Relaxed crystal structures

Co25Ni4 (I-43m), relaxed in r2SCAN:
{"group": "I-43m", "cell": {"a": 8.57}, "sites": [["Co", "2a", 0, 0, 0], ["Co", "24g", 0.0915, 0.0915, 0.2823], ["Co", "24g", 0.141, 0.141, 0.5399], ["Ni", "8c", 0.3228, 0.3228, 0.3228]]}

Cd3Ni2InO6 (C2/m), relaxed in r2SCAN:
{"group": "C2/m", "cell": {"a": 5.515, "b": 9.565, "c": 5.667, "beta": 108.78}, "sites": [["In", "2a", 0, 0, 0], ["Ni", "4g", 0, 0.3335, 0], ["Cd", "2d", 0, 0.5, 0.5], ["Cd", "4h", 0, 0.1688, 0.5], ["O", "4i", 0.7327, 0, 0.2183], ["O", "8j", 0.2428, 0.1697, 0.2172]]}

BaNi4F12 (I4/mmm), relaxed in r2SCAN:
{"group": "I4/mmm", "cell": {"a": 7.811, "c": 7.718}, "sites": [["Ba", "2a", 0, 0, 0], ["Ni", "8f", 0.25, 0.25, 0.25], ["F", "8h", 0.2476, 0.2476, 0], ["F", "16n", 0, 0.2451, 0.2443]]}

SrCaNi2H6 (P4/mmm), relaxed in r2SCAN:
{"group": "P4/mmm", "cell": {"a": 3.569, "c": 7.198}, "sites": [["Ca", "1a", 0, 0, 0], ["Sr", "1b", 0, 0, 0.5], ["Ni", "2h", 0.5, 0.5, 0.2375], ["H", "1c", 0.5, 0.5, 0], ["H", "1d", 0.5, 0.5, 0.5], ["H", "4i", 0, 0.5, 0.2384]]}

SrCaNi2H6 (P4/nmm), relaxed in r2SCAN:
{"group": "P4/nmm", "origin": 2, "cell": {"a": 5.017, "c": 7.393}, "sites": [["Ca", "2a", 0.75, 0.25, 0], ["Sr", "2b", 0.75, 0.25, 0.5], ["Ni", "2c", 0.25, 0.25, 0.2207], ["Ni", "2c", 0.25, 0.25, 0.7627], ["H", "2c", 0.25, 0.25, 0.9893], ["H", "2c", 0.25, 0.25, 0.5409], ["H", "8j", 0.4924, 0.4924, 0.2341]]}
